Relaxed surfaces of SnSi23 (Pm-3n)

Miller indices refer to the conventional cell with roughly a = 10.2 Å. A slab's termination, or an adsorbate's site, needn't be the most stable one. Unless it was free, the lattice is the bulk crystal's, which may come from another functional.

A (211) slab (138 Si and 6 Sn atoms), relaxed in r2SCAN with the first 50 atoms held:
144
Lattice="14.4264 0 0 0 17.6687 0 0 0 26.7737" pbc="T T F"
Si 4.988 2.507 11.305
Si 9.439 11.341 11.305
Sn 7.213 0 11.614
Si 7.213 3.234 11.614
Si 3.607 4.417 11.614
Si 7.213 5.6 11.614
Sn 7.213 8.834 11.614
Si 7.213 12.069 11.614
Si 10.82 13.252 11.614
Si 7.213 14.434 11.614
Si 4.988 6.328 11.923
Si 9.439 15.162 11.923
Si 10.283 7.707 12.411
Si 4.143 16.541 12.411
Si 13.582 1.818 12.721
Si 0 4.023 12.729
Si 12.623 7.362 12.655
Si 0.845 10.652 12.721
Si 0 12.857 12.729
Si 1.803 16.196 12.655
Si 4.572 1.078 13.139
Si 9.854 1.078 13.139
Si 4.572 9.912 13.139
Si 9.854 9.912 13.139
Si 8.594 6.328 13.386
Si 5.833 15.162 13.386
Si 2.225 4.072 13.518
Si 12.201 12.906 13.518
Si 0.845 0.438 13.697
Si 8.058 2.507 13.696
Si 13.582 9.272 13.697
Si 6.369 11.341 13.696
Si 4.988 7.707 13.874
Si 9.439 16.541 13.874
Si 13.046 5.451 14.006
Si 1.381 14.286 14.006
Si 2.641 1.867 14.254
Si 11.786 1.867 14.254
Si 2.641 10.701 14.254
Si 11.786 10.701 14.254
Si 6.369 1.127 14.671
Si 9.017 4.417 14.737
Si 7.213 7.756 14.663
Si 8.058 9.962 14.671
Si 5.41 13.252 14.737
Si 7.213 16.591 14.663
Si 11.356 4.072 14.981
Si 3.07 12.906 14.981
Si 2.225 5.451 15.469
Si 12.201 14.286 15.469
Sn 12.515 14.465 6.331
Si 2.152 17.087 6.788
Si 14.11 2.794 7.017
Si 10.569 10.76 7.193
Si 14.13 12.359 7.203
Sn 13.817 7.958 7.257
Si 12.912 10.411 7.34
Si 3.107 1.278 7.848
Si 0.561 0.775 7.927
Si 1.757 3.053 8.074
Si 11.823 12.507 8.057
Si 9.145 4.405 8.567
Si 5.209 13.216 8.585
Si 6.504 7.728 8.835
Si 2.546 15.898 8.849
Si 12.015 15.85 8.751
Si 7.144 0.994 8.893
Si 11.305 4.786 8.934
Si 11.887 7.012 8.899
Si 3.047 13.63 8.868
Si 7.933 16.555 8.948
Si 7.271 9.839 8.995
Si 1.193 12.234 9.115
Si 13.095 3.322 9.152
Si 2.519 6.894 9.331
Si 9.57 10.066 9.299
Si 4.863 1.125 9.402
Si 8.209 6.313 9.581
Si 0.802 8.329 9.633
Si 6.228 15.09 9.575
Si 13.695 17.333 9.583
Si 2.14 4.658 9.763
Si 8.634 2.524 9.85
Si 5.752 11.368 9.876
Si 12.244 13.812 9.898
Si 9.996 7.833 10.014
Si 10.04 16.509 9.97
Si 4.523 7.758 10.058
Si 4.45 16.563 10.061
Si 14.367 4.754 10.526
Si 13.544 6.947 10.541
Si 1.696 10.332 10.491
Si 0.875 15.88 10.514
Si 12.628 1.487 10.593
Si 0.041 13.684 10.554
Si 10.301 1.073 10.789
Si 4.055 9.964 10.8
Si 3.612 7.332 15.719
Si 14.417 6.182 15.787
Si 14.388 8.513 15.794
Si 0.028 15.003 15.795
Si 10.764 16.142 15.804
Si 0.04 17.34 15.777
Si 12.223 0.336 15.988
Si 2.19 9.255 15.997
Sn 14.17 3.018 16.219
Sn 14.346 11.861 16.258
Si 3.04 1.813 16.604
Si 11.379 10.656 16.595
Si 5.389 1.531 16.797
Si 9.018 10.365 16.81
Si 6.549 13.601 16.811
Si 8.128 4.83 16.924
Si 7.19 7.013 16.898
Si 7.401 15.804 16.889
Si 2.714 12.778 17.332
Si 6.149 3.672 17.362
Si 2.656 4.029 17.361
Si 11.555 4.019 17.378
Si 11.809 12.861 17.361
Si 4.295 9.325 17.529
Si 1.411 0.347 17.609
Si 13.002 9.202 17.594
Si 4.952 7.061 17.655
Si 9.699 13.815 17.73
Si 12.233 1.795 17.817
Si 9.543 16.103 17.849
Si 5.676 17.097 17.775
Si 13.447 5.479 17.853
Si 8.746 8.351 17.94
Si 8.111 12.239 17.867
Si 0.97 14.322 17.886
Si 4.597 13.94 17.978
Si 2.335 10.524 18.066
Si 4.567 4.869 18.347
Si 10.405 6.874 18.295
Si 3.889 15.986 18.543
Si 14.369 1.888 18.649
Si 0.703 4.049 18.647
Si 9.707 4.704 18.668
Si 0.05 10.679 18.713
Si 13.722 12.881 18.767
Si 12.528 7.354 18.981
Si 1.69 16.242 19.193

A (211) slab (230 Si and 10 Sn atoms), relaxed in r2SCAN with the first 50 atoms held:
240
Lattice="14.4264 0 0 0 17.6687 0 0 0 35.1028" pbc="T T F"
Si 2.225 5.451 15.469
Si 12.201 14.286 15.469
Sn 0 2.945 15.779
Si 0 6.179 15.779
Si 3.607 7.362 15.779
Si 0 8.545 15.779
Sn 0 11.779 15.779
Si 0 15.014 15.779
Si 10.82 16.196 15.779
Si 0 17.379 15.779
Si 12.201 0.438 16.088
Si 2.225 9.272 16.088
Si 3.07 1.818 16.576
Si 11.356 10.652 16.576
Si 5.41 1.472 16.82
Si 9.017 10.307 16.82
Si 8.058 4.762 16.886
Si 7.213 6.968 16.894
Si 6.369 13.597 16.886
Si 7.213 15.802 16.894
Si 2.641 4.023 17.303
Si 11.786 4.023 17.303
Si 2.641 12.857 17.303
Si 11.786 12.857 17.303
Si 1.381 0.438 17.551
Si 13.046 9.272 17.551
Si 4.988 7.017 17.683
Si 9.439 15.851 17.683
Si 6.369 3.383 17.861
Si 13.582 5.451 17.86
Si 8.058 12.217 17.861
Si 0.845 14.286 17.86
Si 12.201 1.818 18.039
Si 2.225 10.652 18.039
Si 8.594 8.396 18.171
Si 5.833 17.231 18.171
Si 4.572 4.811 18.418
Si 9.854 4.811 18.418
Si 4.572 13.646 18.418
Si 9.854 13.646 18.418
Si 0 1.867 18.828
Si 0.845 4.072 18.836
Si 0 10.701 18.828
Si 13.582 12.906 18.836
Si 12.623 7.362 18.902
Si 1.803 16.196 18.902
Si 10.283 7.017 19.146
Si 4.143 15.851 19.146
Si 4.988 8.396 19.634
Si 9.439 17.231 19.634
Sn 12.432 14.44 6.399
Si 2.17 17.101 6.826
Si 14.13 2.798 7.032
Sn 13.854 7.955 7.233
Si 10.636 10.785 7.246
Si 14.135 12.399 7.225
Si 12.966 10.42 7.335
Si 3.116 1.268 7.924
Si 0.565 0.778 7.953
Si 1.771 3.051 8.104
Si 11.889 12.474 8.19
Si 7.136 1.077 8.532
Si 9.177 4.435 8.649
Si 6.459 7.709 8.567
Si 5.196 13.252 8.673
Si 7.955 16.55 8.655
Si 7.257 9.88 8.766
Si 12.009 15.819 8.814
Si 11.932 7.031 8.899
Si 3.04 13.648 8.9
Si 2.556 15.916 8.877
Si 11.335 4.811 8.969
Si 1.184 12.264 9.132
Si 13.107 3.331 9.159
Si 9.526 10.093 9.3
Si 4.93 1.132 9.427
Si 2.531 6.893 9.372
Si 8.167 6.377 9.523
Si 0.793 8.324 9.625
Si 6.285 15.145 9.569
Si 13.691 17.332 9.601
Si 8.58 2.488 9.792
Si 2.14 4.654 9.796
Si 5.791 11.347 9.851
Si 9.975 16.541 9.901
Si 4.577 7.76 10
Si 10.011 7.856 9.968
Si 12.207 13.814 10.031
Si 4.467 16.57 10.097
Si 1.707 10.33 10.449
Si 14.364 4.766 10.543
Si 0.881 15.896 10.543
Si 12.617 1.497 10.587
Si 13.543 6.963 10.59
Si 0.031 13.705 10.581
Si 10.285 1.088 10.754
Si 4.067 9.957 10.751
Sn 7.204 17.655 11.051
Sn 7.229 8.695 11.165
Si 4.993 2.523 11.341
Si 9.438 11.393 11.31
Si 7.218 3.247 11.581
Si 3.602 4.408 11.641
Si 7.231 5.6 11.581
Si 7.208 12.093 11.607
Si 7.216 14.429 11.616
Si 10.768 13.308 11.779
Si 4.988 6.326 11.878
Si 9.431 15.224 11.866
Si 10.302 7.725 12.34
Si 4.135 16.53 12.429
Si 13.565 1.809 12.74
Si 12.607 7.351 12.71
Si 0.839 10.638 12.675
Si 1.812 16.196 12.685
Si 14.411 4.01 12.755
Si 0.012 12.848 12.755
Si 9.85 1.077 13.089
Si 4.545 9.896 13.079
Si 9.843 9.915 13.111
Si 4.58 1.068 13.15
Si 8.601 6.343 13.351
Si 5.844 15.165 13.39
Si 2.216 4.062 13.536
Si 12.217 12.883 13.575
Si 0.847 0.443 13.704
Si 8.059 2.507 13.661
Si 13.58 9.273 13.698
Si 6.353 11.316 13.664
Si 4.984 7.703 13.846
Si 9.429 16.558 13.853
Si 13.031 5.436 14.037
Si 1.39 14.279 14.028
Si 11.751 1.848 14.246
Si 2.64 10.681 14.22
Si 2.662 1.856 14.251
Si 11.76 10.674 14.251
Si 6.379 1.125 14.673
Si 9.004 4.424 14.71
Si 7.21 7.743 14.66
Si 8.052 9.948 14.66
Si 5.422 13.238 14.722
Si 7.217 16.587 14.679
Si 11.339 4.054 14.986
Si 3.076 12.885 14.977
Si 7.216 0.281 19.932
Si 7.214 2.651 19.944
Si 7.216 9.118 19.943
Si 7.22 11.478 19.939
Si 10.843 1.459 19.968
Sn 7.274 5.772 19.959
Si 3.585 10.293 19.97
Sn 7.243 14.715 20.098
Si 9.446 3.371 20.249
Si 4.991 12.198 20.224
Si 4.151 4.773 20.746
Si 10.277 13.605 20.748
Si 1.811 4.409 20.995
Si 13.588 7.709 21.046
Si 12.62 13.242 21.002
Si 0.813 16.545 21.025
Si 0.01 1.086 21.051
Si 14.404 9.921 21.06
Si 4.547 6.985 21.488
Si 9.857 6.967 21.473
Si 4.565 15.812 21.461
Si 9.874 15.821 21.489
Si 5.843 3.4 21.726
Si 8.58 12.231 21.724
Si 12.228 1.117 21.879
Si 2.195 9.945 21.882
Si 0.857 6.325 22.036
Si 8.055 8.404 22.03
Si 6.378 17.225 22.011
Si 4.995 13.597 22.137
Si 13.574 15.154 22.051
Si 9.45 4.748 22.193
Si 1.418 2.484 22.34
Si 12.999 11.322 22.361
Si 2.633 16.599 22.497
Si 2.639 7.751 22.635
Si 11.778 7.752 22.558
Si 11.783 16.586 22.627
Si 7.233 4.821 23.016
Si 6.367 7.023 22.987
Si 7.192 13.66 22.998
Si 8.053 15.858 23
Si 5.443 1.474 23.057
Si 8.97 10.327 23.091
Si 3.113 1.089 23.301
Si 11.285 9.937 23.34
Si 12.269 2.502 23.822
Si 2.156 11.293 23.853
Si 3.59 13.175 23.986
Si 0.078 3.222 24.13
Si 10.792 4.343 24.119
Si 0.044 5.552 24.106
Si 14.371 12.065 24.135
Si 14.409 14.395 24.131
Si 12.227 6.222 24.298
Si 2.218 15.136 24.255
Sn 14.137 8.91 24.566
Sn 0.01 17.665 24.673
Si 3.032 7.689 24.978
Si 11.39 16.541 24.963
Si 6.544 1.838 25.139
Si 5.385 7.41 25.137
Si 9.033 16.211 25.173
Si 7.406 4.035 25.252
Si 8.089 10.726 25.274
Si 7.171 12.918 25.263
Si 2.74 0.986 25.645
Si 11.857 1.077 25.701
Si 6.117 9.559 25.688
Si 2.619 9.895 25.741
Si 11.519 9.882 25.726
Si 4.267 15.223 25.808
Si 4.911 12.954 25.933
Si 13.036 15.102 25.939
Si 9.764 2.047 26.046
Si 1.398 6.218 25.952
Si 8.165 0.49 26.095
Si 1 2.528 26.215
Si 9.567 4.332 26.161
Si 5.705 5.339 26.161
Si 12.2 7.654 26.15
Si 13.414 11.344 26.197
Si 4.61 2.131 26.344
Si 8.687 14.248 26.36
Si 2.314 16.405 26.362
Si 10.368 12.757 26.589
Si 4.543 10.77 26.664
Si 3.888 4.198 26.824
Si 14.34 7.753 26.977
Si 0.664 9.919 27.024
Si 9.675 10.592 27.012
Si 13.753 1.098 27.124
Si 0.069 16.538 27.149
Si 12.486 13.237 27.275
Si 1.712 4.446 27.529

A (110) slab (138 Si and 6 Sn atoms), relaxed in r2SCAN with the first 38 atoms held:
144
Lattice="10.201 0 0 0 14.4264 0 0 0 35.3831" pbc="T T F"
Si 1.867 0 15.319
Si 8.334 0 15.319
Si 3.233 7.213 15.319
Si 6.968 7.213 15.319
Si 1.195 2.225 15.734
Si 9.006 2.225 15.734
Si 3.906 4.988 15.734
Si 6.295 4.988 15.734
Si 0 9.017 16.157
Si 5.101 12.623 16.157
Si 5.101 10.283 16.579
Si 0 11.356 16.579
Si 1.953 8.058 17.115
Si 8.248 8.058 17.115
Si 3.147 13.582 17.115
Si 7.054 13.582 17.115
Sn 0 0 17.96
Si 1.867 2.641 17.96
Si 8.334 2.641 17.96
Si 3.233 4.572 17.96
Si 6.968 4.572 17.96
Sn 5.101 7.213 17.96
Si 3.233 9.854 17.96
Si 6.968 9.854 17.96
Si 1.867 11.786 17.96
Si 8.334 11.786 17.96
Si 3.147 0.845 18.805
Si 7.054 0.845 18.805
Si 1.953 6.369 18.805
Si 8.248 6.369 18.805
Si 0 3.07 19.34
Si 5.101 4.143 19.34
Si 5.101 1.803 19.763
Si 0 5.41 19.763
Si 3.906 9.439 20.185
Si 6.295 9.439 20.185
Si 1.195 12.201 20.185
Si 9.006 12.201 20.185
Si 2.55 10.82 6.967
Si 7.651 10.82 6.967
Si 5.101 1.23 7.744
Si 0 5.983 7.744
Si 1.805 7.361 8.304
Si 8.396 7.361 8.304
Si 3.296 14.279 8.304
Si 6.905 14.279 8.304
Si 1.216 9.651 8.566
Si 8.985 9.651 8.566
Si 3.885 11.988 8.566
Si 6.316 11.988 8.566
Si 0 1.861 9.002
Si 5.101 5.352 9.002
Si 5.101 3.007 9.347
Si 0 4.206 9.347
Si 1.874 0.842 9.917
Si 8.327 0.842 9.917
Si 3.226 6.372 9.917
Si 6.975 6.372 9.917
Sn 5.101 0.079 10.311
Sn 0 7.135 10.311
Si 3.206 2.637 10.717
Si 6.995 2.637 10.717
Si 1.895 4.576 10.717
Si 8.306 4.576 10.717
Si 1.88 9.879 10.816
Si 8.321 9.879 10.816
Si 3.221 11.761 10.816
Si 6.98 11.761 10.816
Si 3.159 8.066 11.607
Si 7.042 8.066 11.607
Si 1.941 13.574 11.607
Si 8.26 13.574 11.607
Si 0 10.26 12.17
Si 5.101 11.38 12.17
Si 5.101 9.036 12.562
Si 0 12.604 12.562
Si 3.9 2.237 12.941
Si 6.301 2.237 12.941
Si 1.2 4.976 12.941
Si 9.001 4.976 12.941
Si 3.225 0.017 13.388
Si 6.976 0.017 13.388
Si 1.876 7.196 13.388
Si 8.325 7.196 13.388
Si 0 8.559 13.832
Si 5.101 13.081 13.832
Si 2.55 3.607 14.338
Si 7.651 3.607 14.338
Si 5.101 8.595 14.897
Si 0 13.044 14.897
Si 3.219 7.215 20.619
Si 6.982 7.215 20.619
Si 1.881 14.425 20.619
Si 8.32 14.425 20.619
Si 0 1.374 21.022
Si 5.101 5.839 21.022
Si 2.55 10.82 21.584
Si 7.651 10.82 21.584
Si 5.101 1.37 22.104
Si 0 5.843 22.104
Si 1.874 7.217 22.547
Si 8.327 7.217 22.547
Si 3.227 14.423 22.547
Si 6.974 14.423 22.547
Si 1.198 9.437 22.967
Si 9.003 9.437 22.967
Si 3.902 12.203 22.967
Si 6.299 12.203 22.967
Si 0 1.804 23.365
Si 5.101 5.409 23.365
Si 5.101 3.066 23.783
Si 0 4.147 23.783
Si 1.93 0.823 24.34
Si 8.271 0.823 24.34
Si 3.171 6.39 24.34
Si 7.03 6.39 24.34
Si 3.197 2.652 25.135
Si 7.004 2.652 25.135
Si 1.904 4.561 25.135
Si 8.297 4.561 25.135
Si 1.887 9.862 25.182
Si 8.314 9.862 25.182
Si 3.214 11.778 25.182
Si 6.987 11.778 25.182
Sn 5.101 0.126 25.614
Sn 0 7.087 25.614
Si 3.303 8.131 26.012
Si 6.898 8.131 26.012
Si 1.798 13.509 26.012
Si 8.403 13.509 26.012
Si 0 10.457 26.49
Si 5.101 11.183 26.49
Si 5.101 8.957 27.248
Si 0 12.683 27.248
Si 3.948 2.095 27.282
Si 6.253 2.095 27.282
Si 1.153 5.118 27.282
Si 9.048 5.118 27.282
Si 1.817 7.284 27.615
Si 8.384 7.284 27.615
Si 3.283 14.355 27.615
Si 6.918 14.355 27.615
Si 0 8.634 27.99
Si 5.101 13.006 27.99

A (320) slab (184 Si and 8 Sn atoms), relaxed in r2SCAN with the first 91 atoms held:
192
Lattice="10.201 0 0 0 36.7803 0 0 0 28.2471" pbc="T T F"
Si 1.867 20.323 11.534
Si 8.334 20.323 11.534
Si 0 29.044 11.746
Si 1.867 8.248 11.812
Si 8.334 8.248 11.812
Si 1.953 13.726 12.046
Si 8.248 13.726 12.046
Si 5.101 16.013 11.957
Si 5.101 18.39 12.002
Si 3.233 10.142 12.191
Si 6.968 10.142 12.191
Si 0 17.065 12.168
Si 3.147 6.321 12.288
Si 7.054 6.321 12.288
Si 1.195 22.423 12.378
Si 9.006 22.423 12.378
Si 3.906 0.331 12.498
Si 6.295 0.331 12.498
Si 3.233 34.848 12.469
Si 6.968 34.848 12.469
Si 5.101 33.41 12.619
Sn 5.101 12.732 12.709
Si 5.101 28.834 12.799
Si 3.906 25.132 12.92
Si 6.295 25.132 12.92
Si 3.233 27.396 12.949
Si 6.968 27.396 12.949
Si 1.195 3.04 13.04
Si 9.006 3.04 13.04
Si 3.147 19.142 13.13
Si 7.054 19.142 13.13
Si 3.233 15.321 13.227
Si 6.968 15.321 13.227
Si 0 8.398 13.25
Si 5.101 7.073 13.416
Si 1.953 11.738 13.372
Si 8.248 11.738 13.372
Si 5.101 9.45 13.461
Si 1.867 17.215 13.606
Si 8.334 17.215 13.606
Si 0 33.199 13.672
Si 1.867 5.141 13.884
Si 8.334 5.141 13.884
Si 2.55 1.415 14.124
Si 7.651 1.415 14.124
Si 0 10.61 14.124
Sn 0 19.805 14.124
Si 0 29 14.124
Si 1.867 34.469 14.363
Si 8.334 34.469 14.363
Si 0 6.41 14.575
Si 1.867 22.394 14.641
Si 8.334 22.394 14.641
Si 5.101 30.159 14.786
Si 5.101 32.536 14.831
Si 1.953 27.872 14.876
Si 8.248 27.872 14.876
Si 3.233 24.288 15.02
Si 6.968 24.288 15.02
Si 0 31.211 14.997
Si 3.147 20.467 15.117
Si 7.054 20.467 15.117
Si 1.195 36.57 15.207
Si 9.006 36.57 15.207
Si 3.233 12.214 15.298
Si 6.968 12.214 15.298
Si 3.906 14.477 15.327
Si 6.295 14.477 15.327
Si 5.101 10.776 15.449
Sn 5.101 26.878 15.538
Si 5.101 6.2 15.628
Si 3.906 2.498 15.749
Si 6.295 2.498 15.749
Si 3.233 4.762 15.778
Si 6.968 4.762 15.778
Si 1.195 17.186 15.869
Si 9.006 17.186 15.869
Si 3.147 33.288 15.959
Si 7.054 33.288 15.959
Si 0 22.544 16.079
Si 3.233 29.468 16.056
Si 6.968 29.468 16.056
Si 5.101 21.219 16.245
Si 1.953 25.884 16.201
Si 8.248 25.884 16.201
Si 5.101 23.597 16.29
Si 1.867 31.362 16.435
Si 8.334 31.362 16.435
Si 0 10.565 16.501
Si 1.867 19.287 16.713
Si 8.334 19.287 16.713
Si 3.954 33.856 7.337
Si 6.247 33.856 7.337
Si 5.101 0.631 7.425
Si 3.279 36.026 7.493
Si 6.922 36.026 7.493
Sn 0 29.519 7.671
Si 0 0.72 8.181
Si 0 4.817 8.269
Si 5.101 4.402 8.942
Si 1.819 6.07 8.879
Si 8.382 6.07 8.879
Si 1.85 30.944 8.865
Si 8.351 30.944 8.865
Si 5.101 2.082 9.271
Si 3.164 32.805 9.27
Si 7.037 32.805 9.27
Si 1.792 36.465 9.253
Si 8.409 36.465 9.253
Si 0 2.74 9.379
Sn 5.101 35.38 9.396
Si 1.155 8.145 9.587
Si 9.046 8.145 9.587
Si 5.101 14.925 9.838
Si 3.027 29.302 9.852
Si 7.174 29.302 9.852
Si 3.947 11.095 10.193
Si 6.254 11.095 10.193
Si 3.295 4.943 10.313
Si 6.906 4.943 10.313
Si 3.216 1.206 10.417
Si 6.985 1.206 10.417
Si 3.545 13.318 10.435
Si 6.656 13.318 10.435
Si 0 30.972 10.399
Si 5.101 32.203 10.55
Si 1.934 34.404 10.52
Si 8.267 34.404 10.52
Si 1.123 25.647 10.641
Si 9.078 25.647 10.641
Si 5.101 29.861 10.699
Si 1.881 3.079 10.784
Si 8.32 3.079 10.784
Sn 0 5.899 10.879
Si 0 19.102 11.034
Si 1.868 27.781 11.093
Si 8.333 27.781 11.093
Si 0 33.235 11.274
Si 2.489 24.067 11.384
Si 7.712 24.067 11.384
Si 0 14.83 11.46
Si 0 6.337 16.944
Si 2.502 15.551 16.866
Si 7.699 15.551 16.866
Si 0 24.778 16.87
Si 1.897 11.772 17.18
Si 8.304 11.772 17.18
Si 0 20.509 17.207
Sn 0 33.949 17.326
Si 1.121 13.923 17.472
Si 9.08 13.923 17.472
Si 1.905 36.479 17.463
Si 8.296 36.479 17.463
Si 1.937 5.197 17.715
Si 8.264 5.197 17.715
Si 5.101 7.474 17.662
Si 5.101 9.858 17.662
Si 3.22 1.599 17.831
Si 6.981 1.599 17.831
Si 0 8.568 17.754
Si 3.435 26.595 17.825
Si 6.766 26.595 17.825
Si 3.27 34.588 17.949
Si 6.931 34.588 17.949
Si 5.101 25.061 18.145
Si 3.885 28.862 18.234
Si 6.316 28.862 18.234
Si 1.21 31.088 18.681
Si 8.991 31.088 18.681
Sn 5.101 4.231 18.846
Si 2.055 8.821 18.776
Si 8.146 8.821 18.776
Si 3.201 10.716 18.781
Si 7 10.716 18.781
Si 3.176 6.822 18.902
Si 7.025 6.822 18.902
Si 0 36.593 18.874
Si 5.101 0.761 18.994
Si 1.82 3.137 18.98
Si 8.381 3.137 18.98
Si 5.101 35.215 19.245
Si 1.788 33.307 19.266
Si 8.413 33.307 19.266
Si 0 1.983 19.858
Si 2.477 29.565 20.008
Si 7.724 29.565 20.008
Si 0 34.537 20.07
Si 5.101 2.234 20.837
Si 3.27 3.622 20.771
Si 6.931 3.622 20.771
Si 3.95 5.811 20.868
Si 6.251 5.811 20.868

A (111) slab with C added as an adsorbate (1 C, 92 Si and 4 Sn atoms), relaxed in RPBE with the first 71 atoms held:
97
Lattice="14.5688 0 0 7.2844 12.6169 0 0 0 26.7594" pbc="T T F"
Si 0 0 6.126
Si 12.518 0.366 7.116
Si 1.343 1.593 7.116
Si 14.651 5.452 7.074
Si 11.965 9.819 7.074
Si 17.09 9.962 7.074
Si 7.992 10.658 7.116
Si 5.59 0.967 7.692
Si 10.937 4.357 7.692
Si 5.327 7.293 7.692
Si 14.591 3.301 8.048
Si 12.58 5.923 7.984
Si 17.718 7.934 7.984
Si 10.132 10.947 8.048
Si 18.983 10.986 8.048
Si 13.408 11.377 7.984
Si 3.264 0.689 8.095
Si 12.34 2.482 8.095
Si 6.249 9.446 8.095
Si 15.91 6.607 8.723
Si 12.335 8.152 8.723
Si 15.461 10.475 8.723
Si 7.284 4.206 8.864
Sn 0 0 9.156
Si 14.569 8.411 9.448
Si 6.431 2.108 9.601
Si 9.528 4.516 9.601
Si 5.894 5.994 9.601
Si 2.667 1.54 10.244
Si 11.902 1.54 10.244
Si 7.284 9.538 10.244
Si 15.422 3.083 10.291
Si 9.528 10.336 10.291
Si 18.756 11.814 10.291
Si 16.39 5.257 10.643
Si 10.927 8.411 10.643
Si 16.39 11.565 10.643
Si 8.138 1.122 10.995
Si 4.618 2.666 11.041
Si 9.951 2.666 11.041
Si 4.188 5.008 10.995
Si 9.528 6.486 10.995
Si 7.284 7.285 11.041
Si 13.715 2.098 11.684
Si 20.463 10.829 11.684
Si 9.528 12.307 11.684
Si 14.569 8.411 11.838
Sn 7.284 4.206 12.13
Si 0 0 12.422
Si 15.422 6.313 12.575
Si 12.325 8.721 12.575
Si 15.959 10.199 12.575
Si 7.284 1.127 13.218
Si 4.618 5.745 13.218
Si 9.951 5.745 13.218
Si 5.041 1.925 13.265
Si 10.381 3.403 13.265
Si 6.431 7.289 13.265
Si 3.642 0 13.617
Si 12.748 3.154 13.617
Si 5.463 9.463 13.617
Si 13.715 5.328 13.968
Si 11.902 6.872 14.015
Si 17.235 6.872 14.015
Si 17.666 9.214 13.968
Si 12.325 10.692 13.968
Si 14.569 11.49 14.015
Si 8.675 2.418 14.658
Si 5.041 3.896 14.658
Si 8.138 6.304 14.658
Si 0 0 14.812
Si 7.284 4.206 14.978
Si 2.241 0.225 15.535
Si 13.242 1.842 15.502
Si 6.538 10.469 15.462
Sn 14.584 8.417 15.571
Si 16.77 5.973 16.195
Si 11.321 7.721 16.192
Si 17.34 9.994 16.235
Si 15.553 11.565 16.209
Si 2.066 2.455 16.267
Si 14.503 5.175 16.287
Si 8.546 9.557 16.278
Si 11.753 10.098 16.268
Si 3.609 4.078 16.539
Si 9.185 1.125 16.597
Si 8.997 7.348 16.64
Si 11.465 0.853 16.673
Si 19.383 11.025 16.957
Si 14.527 2.923 17.158
Si 9.86 11.21 17.227
Si 13.185 6.82 17.354
Si 16.691 8.024 17.395
Si 13.84 10.416 17.355
C 19.726 12.507 17.92
Si 14.576 8.425 18.344
Sn 14.178 0.719 18.93

A (111) slab with C added as an adsorbate (1 C, 92 Si and 4 Sn atoms), relaxed in RPBE with the first 71 atoms held:
97
Lattice="14.5688 0 0 7.2844 12.6169 0 0 0 26.7594" pbc="T T F"
Si 0 0 6.126
Si 12.518 0.366 7.116
Si 1.343 1.593 7.116
Si 14.651 5.452 7.074
Si 11.965 9.819 7.074
Si 17.09 9.962 7.074
Si 7.992 10.658 7.116
Si 5.59 0.967 7.692
Si 10.937 4.357 7.692
Si 5.327 7.293 7.692
Si 14.591 3.301 8.048
Si 12.58 5.923 7.984
Si 17.718 7.934 7.984
Si 10.132 10.947 8.048
Si 18.983 10.986 8.048
Si 13.408 11.377 7.984
Si 3.264 0.689 8.095
Si 12.34 2.482 8.095
Si 6.249 9.446 8.095
Si 15.91 6.607 8.723
Si 12.335 8.152 8.723
Si 15.461 10.475 8.723
Si 7.284 4.206 8.864
Sn 0 0 9.156
Si 14.569 8.411 9.448
Si 6.431 2.108 9.601
Si 9.528 4.516 9.601
Si 5.894 5.994 9.601
Si 2.667 1.54 10.244
Si 11.902 1.54 10.244
Si 7.284 9.538 10.244
Si 15.422 3.083 10.291
Si 9.528 10.336 10.291
Si 18.756 11.814 10.291
Si 16.39 5.257 10.643
Si 10.927 8.411 10.643
Si 16.39 11.565 10.643
Si 8.138 1.122 10.995
Si 4.618 2.666 11.041
Si 9.951 2.666 11.041
Si 4.188 5.008 10.995
Si 9.528 6.486 10.995
Si 7.284 7.285 11.041
Si 13.715 2.098 11.684
Si 20.463 10.829 11.684
Si 9.528 12.307 11.684
Si 14.569 8.411 11.838
Sn 7.284 4.206 12.13
Si 0 0 12.422
Si 15.422 6.313 12.575
Si 12.325 8.721 12.575
Si 15.959 10.199 12.575
Si 7.284 1.127 13.218
Si 4.618 5.745 13.218
Si 9.951 5.745 13.218
Si 5.041 1.925 13.265
Si 10.381 3.403 13.265
Si 6.431 7.289 13.265
Si 3.642 0 13.617
Si 12.748 3.154 13.617
Si 5.463 9.463 13.617
Si 13.715 5.328 13.968
Si 11.902 6.872 14.015
Si 17.235 6.872 14.015
Si 17.666 9.214 13.968
Si 12.325 10.692 13.968
Si 14.569 11.49 14.015
Si 8.675 2.418 14.658
Si 5.041 3.896 14.658
Si 8.138 6.304 14.658
Si 0 0 14.812
Si 7.288 4.202 14.99
Si 2.234 0.298 15.473
Si 13.201 1.772 15.515
Sn 14.582 8.46 15.574
Si 6.161 10.638 15.56
Si 2.079 2.553 16.135
Si 16.816 6.015 16.212
Si 11.407 7.779 16.203
Si 17.553 10.119 16.185
Si 15.619 11.564 16.185
Si 14.531 5.25 16.299
Si 11.819 10.148 16.307
Si 9.033 7.626 16.411
Si 8.199 9.73 16.415
Si 11.497 0.435 16.455
Si 9.264 1.086 16.574
Si 3.657 4.112 16.578
C 19.172 11.098 16.563
Si 14.552 2.944 17.056
Si 9.792 11.281 17.184
Si 16.75 8.139 17.295
Si 13.227 6.858 17.432
Si 13.9 10.474 17.394
Sn 0.264 0.264 18.096
Si 14.67 8.479 18.347
Si 19.565 11.805 18.338
